Relaxed structures from a DFT study of Ca on Zn's site at the prismatic stacking fault on (11-20) in ZnO (P63mc)

They can include metastable forms and reference structures, such as a clean host or a free molecule. Learned potentials proposed many of the starting structures, and made any amorphous part.

A guest at one site (CaO120Zn119), relaxed in r2SCAN:
240
Lattice="10.4233 0 0 0 11.2085 0 -2.6058 0 24.4823" pbc="T T T"
Zn 0.003 0.923 0.718
O 3.226 0.941 0.695
O 8.455 0.92 0.73
O 0.632 4.671 0.706
Zn 2.608 4.671 0.706
O 5.843 4.698 0.748
Zn 7.816 4.677 0.711
Zn 0.004 6.538 0.703
O 3.225 6.542 0.703
Zn 5.201 6.546 0.736
O 8.452 6.541 0.71
O 0.638 10.269 0.703
Zn 2.616 10.275 0.695
O 5.821 10.276 0.693
Zn 7.804 10.272 0.703
Zn 5.209 0.948 0.771
O 0.632 1.868 2.325
Zn 2.608 1.869 2.324
Zn 7.816 1.867 2.335
Zn 0 3.734 2.319
O 3.237 3.736 2.321
Zn 5.216 3.733 2.341
O 8.447 3.733 2.322
O 0.626 7.475 2.32
Zn 2.601 7.478 2.321
O 5.842 7.488 2.337
Zn 7.82 7.476 2.323
Zn -0.005 9.342 2.318
O 3.234 9.344 2.317
O 8.441 9.344 2.322
Zn 5.211 9.35 2.327
O 5.841 1.87 2.383
Zn 0.002 0.932 3.941
O 3.229 0.932 3.941
O 8.45 0.934 3.95
O 0.629 4.67 3.935
Zn 2.607 4.673 3.935
Zn 7.819 4.672 3.938
Zn 0 6.536 3.935
O 3.234 6.541 3.933
Zn 5.212 6.54 3.944
O 8.447 6.539 3.938
O 0.626 10.272 3.935
Zn 2.602 10.274 3.934
O 5.841 10.273 3.946
Zn 7.819 10.277 3.941
Zn 5.205 0.926 3.978
O 5.842 4.676 3.953
O 0.629 1.867 5.556
Zn 2.604 1.874 5.555
O 5.843 1.87 5.579
Zn 7.82 1.874 5.561
Zn 0.001 3.734 5.552
O 3.235 3.739 5.552
Zn 5.213 3.734 5.562
O 8.448 3.74 5.556
O 0.629 7.469 5.552
Zn 2.606 7.476 5.55
O 5.842 7.47 5.561
Zn 7.819 7.475 5.554
Zn 0 9.335 5.552
O 3.234 9.342 5.551
Zn 5.212 9.334 5.559
O 8.446 9.342 5.556
Zn 0 0.922 7.165
O 3.236 0.94 7.167
Zn 5.21 0.92 7.18
O 8.449 0.94 7.173
O 0.631 4.663 7.167
Zn 2.606 4.681 7.162
O 5.844 4.665 7.176
Zn 7.818 4.682 7.166
Zn 0 6.527 7.163
O 3.237 6.545 7.165
Zn 5.212 6.526 7.169
O 8.449 6.545 7.169
O 0.631 10.266 7.167
Zn 2.605 10.285 7.161
O 5.842 10.266 7.172
Zn 7.818 10.285 7.166
O 0.641 1.86 8.778
Zn 2.615 1.879 8.789
O 5.855 1.861 8.786
Zn 7.83 1.879 8.796
Zn 0.011 3.727 8.793
O 3.248 3.744 8.775
Zn 5.223 3.726 8.798
O 8.46 3.745 8.78
O 0.642 7.464 8.776
Zn 2.616 7.481 8.789
O 5.855 7.463 8.78
Zn 7.829 7.482 8.793
Zn 0.011 9.33 8.792
O 3.248 9.347 8.773
Zn 5.223 9.328 8.795
O 8.459 9.348 8.779
Zn 0.029 0.965 10.374
O 3.273 0.988 10.374
Zn 5.242 0.964 10.379
O 8.484 0.991 10.385
O 0.666 4.612 10.383
Zn 2.636 4.639 10.372
O 5.879 4.612 10.386
Zn 7.848 4.638 10.378
Zn 0.03 6.572 10.376
O 3.272 6.599 10.379
Zn 5.242 6.572 10.378
O 8.484 6.598 10.385
O 0.666 10.213 10.383
Zn 2.635 10.236 10.372
O 5.878 10.212 10.385
Zn 7.847 10.239 10.378
O 0.664 0.993 12.243
Zn 2.634 0.968 12.237
O 5.879 0.991 12.244
O 3.273 4.614 12.239
O 8.485 4.612 12.247
O 0.666 6.599 12.245
Zn 2.636 6.573 12.247
O 5.879 6.599 12.246
O 3.271 10.214 12.24
O 8.484 10.213 12.247
Zn 7.848 0.966 12.252
Zn 0.03 4.639 12.252
Zn 5.243 4.639 12.254
Zn 7.848 6.572 12.253
Zn 0.03 10.241 12.252
Zn 5.241 10.239 12.253
Zn 0.009 1.881 13.831
O 3.25 1.865 13.827
Zn 5.224 1.88 13.831
O 8.459 1.862 13.849
Zn 2.617 3.73 13.828
Zn 7.83 3.728 13.838
Zn 0.011 7.482 13.837
O 3.249 7.465 13.844
Zn 5.224 7.482 13.837
Zn 2.616 9.328 13.83
Zn 7.829 9.33 13.838
O 0.642 3.746 13.851
O 5.855 3.746 13.852
O 8.46 7.463 13.853
O 0.641 9.349 13.853
O 5.854 9.348 13.851
Zn 2.6 0.918 15.424
O 3.239 4.67 15.447
O 0.626 0.94 15.456
O 5.847 0.941 15.451
Zn 7.82 0.923 15.462
Zn 0.001 4.683 15.466
Zn 5.214 4.682 15.466
O 8.45 4.664 15.464
O 0.631 6.548 15.464
Zn 2.607 6.532 15.458
O 5.844 6.546 15.462
Zn 7.818 6.527 15.468
Zn -0.003 10.284 15.467
O 3.238 10.267 15.453
Zn 5.214 10.287 15.463
O 8.446 10.266 15.464
O 3.237 1.867 17.015
Zn 0.004 1.873 17.073
Zn 5.211 1.87 17.065
O 8.451 1.866 17.073
O 0.632 3.739 17.076
Zn 2.611 3.731 17.058
O 5.842 3.737 17.077
Zn 7.819 3.731 17.08
Zn -0.003 7.482 17.076
O 3.237 7.485 17.061
Zn 5.215 7.479 17.077
O 8.444 7.473 17.078
O 0.629 9.348 17.08
Zn 2.606 9.348 17.071
O 5.837 9.348 17.077
Zn 7.814 9.339 17.081
Zn 2.604 0.948 18.628
O 0.621 0.943 18.702
O 5.85 0.922 18.669
Zn 7.821 0.922 18.681
O -1.973 4.67 18.693
Zn 0.003 4.672 18.692
O 3.237 4.697 18.65
Zn 5.211 4.679 18.689
O 0.62 6.544 18.694
Zn 2.595 6.545 18.662
O 5.847 6.543 18.689
Zn 7.822 6.537 18.696
O -1.967 10.268 18.696
Zn 0.011 10.276 18.703
O 3.216 10.275 18.705
Zn 5.198 10.274 18.697
O 3.302 1.974 20.124
O -2.041 1.87 20.315
Zn -0.063 1.876 20.306
Zn 5.257 1.899 20.267
O 0.622 3.732 20.314
Zn 2.605 3.785 20.267
O 5.85 3.771 20.317
Zn 7.821 3.759 20.319
O 3.235 7.416 20.299
O -1.975 7.462 20.32
Zn 0.001 7.464 20.322
Zn 5.21 7.459 20.312
O 0.62 9.34 20.328
Zn 2.603 9.274 20.3
O 5.848 9.324 20.293
Zn 7.819 9.327 20.302
O 0.452 0.935 21.94
Ca 2.666 0.937 21.941
O 5.75 0.936 21.941
Zn 7.768 0.934 21.941
O 3.218 4.645 21.941
O -1.966 4.675 21.941
Zn 0.012 4.666 21.94
Zn 5.199 4.672 21.941
O 0.633 6.536 21.94
Zn 2.613 6.526 21.941
O 5.834 6.542 21.941
Zn 7.813 6.538 21.941
O 3.3 10.053 21.941
Zn 5.255 10.213 21.941
O -2.042 10.266 21.941
Zn -0.064 10.258 21.94
O -2.041 1.87 23.567
Zn -0.063 1.876 23.575
Zn 5.256 1.898 23.616
O 0.621 3.732 23.566
Zn 2.605 3.785 23.614
O 5.849 3.771 23.565
Zn 7.821 3.759 23.562
O 3.234 7.416 23.582
O -1.976 7.462 23.561
Zn 0.001 7.464 23.559
Zn 5.21 7.458 23.57
O 0.62 9.339 23.553
Zn 2.603 9.274 23.581
O 5.847 9.323 23.589
Zn 7.819 9.327 23.579
O 3.302 1.974 23.757

A guest at one site (CaO120Zn119), relaxed in r2SCAN:
240
Lattice="10.4233 0 0 0 11.2085 0 -2.6058 0 24.4823" pbc="T T T"
Zn 0.003 0.921 0.715
O 3.227 0.933 0.689
Zn 5.21 0.868 0.717
O 8.454 0.917 0.725
O 0.566 4.672 0.703
Zn 2.544 4.679 0.711
O 3.229 6.534 0.702
Zn 0.005 6.561 0.698
Zn 5.212 6.587 0.75
O 8.456 6.573 0.701
O 5.841 10.218 0.718
O 0.631 10.265 0.697
Zn 2.608 10.267 0.695
Zn 7.817 10.261 0.706
Zn 7.863 4.701 0.751
O 5.909 4.776 0.893
O 0.639 1.863 2.321
Zn 2.617 1.869 2.313
O 5.823 1.87 2.312
Zn 7.805 1.866 2.321
Zn 0.004 3.726 2.337
O 3.227 3.744 2.314
O 8.456 3.723 2.349
O 0.633 7.473 2.324
Zn 2.609 7.474 2.324
Zn 7.818 7.48 2.33
Zn 0.005 9.341 2.322
O 3.226 9.345 2.322
O 8.453 9.344 2.329
Zn 5.21 3.751 2.389
O 5.844 7.5 2.367
Zn 5.202 9.348 2.355
Zn -0.003 0.935 3.936
O 3.235 0.939 3.935
Zn 5.212 0.944 3.945
O 8.443 0.939 3.941
O 0.634 4.67 3.944
Zn 2.61 4.673 3.942
Zn 0.002 6.536 3.937
O 3.238 6.539 3.939
O 8.448 6.537 3.941
O 0.627 10.277 3.939
Zn 2.603 10.282 3.939
Zn 7.821 10.279 3.941
O 5.843 4.672 4.001
Zn 7.817 4.671 3.953
Zn 5.217 6.535 3.959
O 5.843 10.289 3.955
O 0.627 1.865 5.555
Zn 2.604 1.871 5.553
O 5.842 1.866 5.565
Zn 7.82 1.874 5.559
Zn 0.003 3.733 5.559
O 3.231 3.737 5.56
Zn 5.207 3.727 5.597
O 8.451 3.738 5.569
O 0.631 7.471 5.554
Zn 2.608 7.478 5.553
O 5.844 7.477 5.572
Zn 7.82 7.477 5.557
Zn 0.001 9.337 5.554
O 3.235 9.346 5.553
Zn 5.214 9.341 5.563
O 8.448 9.344 5.557
Zn 0 0.923 7.166
O 3.236 0.941 7.168
Zn 5.212 0.921 7.173
O 8.449 0.941 7.173
O 0.631 4.665 7.174
Zn 2.604 4.684 7.169
O 5.845 4.668 7.196
Zn 7.82 4.684 7.175
Zn 0.001 6.529 7.166
O 3.237 6.547 7.169
Zn 5.213 6.53 7.176
O 8.45 6.547 7.173
O 0.631 10.267 7.169
Zn 2.606 10.286 7.165
O 5.844 10.268 7.178
Zn 7.819 10.285 7.168
O 0.642 1.859 8.78
Zn 2.617 1.877 8.794
O 5.854 1.859 8.785
Zn 7.829 1.878 8.798
Zn 0.012 3.726 8.797
O 3.247 3.743 8.779
Zn 5.222 3.723 8.811
O 8.461 3.743 8.786
O 0.643 7.465 8.78
Zn 2.617 7.484 8.794
O 5.856 7.467 8.788
Zn 7.83 7.484 8.798
Zn 0.012 9.332 8.795
Zn 5.223 9.331 8.8
O 8.461 9.35 8.782
O 3.248 9.35 8.778
Zn 0.03 0.967 10.379
O 3.272 0.994 10.384
Zn 5.242 0.965 10.382
O 8.484 0.993 10.389
O 0.666 4.613 10.386
Zn 2.635 4.639 10.375
O 5.88 4.612 10.394
Zn 7.849 4.638 10.383
Zn 0.03 6.573 10.379
O 3.273 6.599 10.383
Zn 5.243 6.572 10.384
O 8.485 6.599 10.389
O 0.666 10.215 10.386
Zn 2.636 10.241 10.377
O 5.879 10.215 10.39
Zn 7.848 10.241 10.381
O 0.666 0.994 12.248
O 5.878 0.993 12.25
O 3.273 4.612 12.24
O 0.667 6.599 12.248
O 3.273 10.215 12.244
O 8.484 10.215 12.25
Zn 2.636 0.966 12.252
Zn 7.848 0.967 12.257
Zn 0.03 4.639 12.254
Zn 5.242 4.638 12.259
O 8.485 4.612 12.25
Zn 2.637 6.573 12.251
O 5.879 6.599 12.252
Zn 7.848 6.573 12.257
Zn 0.03 10.242 12.255
Zn 5.242 10.241 12.257
Zn 0.011 1.877 13.84
Zn 5.223 1.878 13.84
Zn 2.615 3.723 13.824
Zn 7.83 3.725 13.839
Zn 0.012 7.483 13.839
O 3.249 7.467 13.847
Zn 5.224 7.484 13.841
Zn 2.617 9.331 13.834
Zn 7.83 9.331 13.841
O 3.248 1.859 13.85
O 8.46 1.859 13.856
O 0.641 3.744 13.852
O 5.856 3.743 13.853
O 8.461 7.465 13.856
O 0.642 9.35 13.855
O 5.855 9.35 13.856
O 3.239 4.668 15.439
O 0.63 0.941 15.465
Zn 2.606 0.92 15.462
O 5.843 0.94 15.464
Zn 7.818 0.922 15.469
Zn -0.001 4.684 15.463
Zn 5.214 4.684 15.463
O 8.449 4.665 15.462
O 0.631 6.547 15.464
Zn 2.607 6.53 15.459
O 5.845 6.547 15.465
Zn 7.819 6.529 15.47
Zn 0 10.285 15.469
O 3.238 10.268 15.457
Zn 5.213 10.285 15.469
O 8.449 10.267 15.466
Zn 2.601 3.727 17.038
Zn -0.002 1.87 17.081
O 3.236 1.866 17.07
Zn 5.214 1.874 17.077
O 8.445 1.865 17.081
O 0.625 3.737 17.073
O 5.846 3.738 17.068
Zn 7.821 3.733 17.076
Zn 0.002 7.478 17.08
O 3.238 7.477 17.063
Zn 5.214 7.477 17.08
O 8.448 7.47 17.081
O 0.629 9.345 17.081
Zn 2.608 9.341 17.072
O 5.842 9.344 17.079
Zn 7.819 9.337 17.082
O 3.237 4.672 18.634
O 0.629 0.939 18.699
Zn 2.606 0.943 18.69
O 5.837 0.939 18.696
Zn 7.814 0.935 18.699
O -1.972 4.67 18.692
Zn 0.004 4.673 18.692
Zn 5.211 4.67 18.683
O 0.632 6.539 18.695
Zn 2.611 6.535 18.676
O 5.842 6.537 18.696
Zn 7.819 6.536 18.698
O -1.979 10.277 18.697
Zn -0.003 10.282 18.695
O 3.237 10.289 18.68
Zn 5.215 10.279 18.695
Zn 2.604 3.751 20.246
O -1.967 1.863 20.314
Zn 0.011 1.869 20.322
O 3.217 1.869 20.324
Zn 5.199 1.866 20.315
O 0.622 3.744 20.321
O 5.85 3.723 20.288
Zn 7.822 3.726 20.299
O -1.972 7.473 20.311
Zn 0.003 7.473 20.311
O 3.238 7.5 20.268
Zn 5.212 7.48 20.307
O 0.62 9.345 20.313
Zn 2.596 9.348 20.281
O 5.847 9.344 20.307
Zn 7.823 9.34 20.314
O 3.303 4.776 21.742
O 0.621 0.933 21.946
Zn 2.604 0.868 21.918
O 5.849 0.917 21.911
Zn 7.82 0.921 21.92
O -2.04 4.672 21.933
Zn -0.062 4.678 21.924
Zn 5.258 4.701 21.885
O 0.623 6.534 21.933
Zn 2.606 6.587 21.886
O 5.851 6.573 21.935
Zn 7.822 6.561 21.938
O 3.235 10.218 21.917
O -1.975 10.265 21.939
Zn 0.002 10.266 21.94
Zn 5.211 10.261 21.93
O 3.301 1.647 23.559
Zn 5.256 1.807 23.559
O -2.041 1.86 23.559
Zn -0.062 1.852 23.559
O 0.454 3.738 23.558
Ca 2.667 3.739 23.559
O 5.751 3.738 23.559
Zn 7.769 3.736 23.559
O 3.219 7.447 23.559
O -1.965 7.477 23.559
Zn 0.013 7.469 23.559
Zn 5.201 7.475 23.559
O 0.634 9.339 23.559
Zn 2.614 9.328 23.559
O 5.836 9.344 23.559
Zn 7.814 9.341 23.559
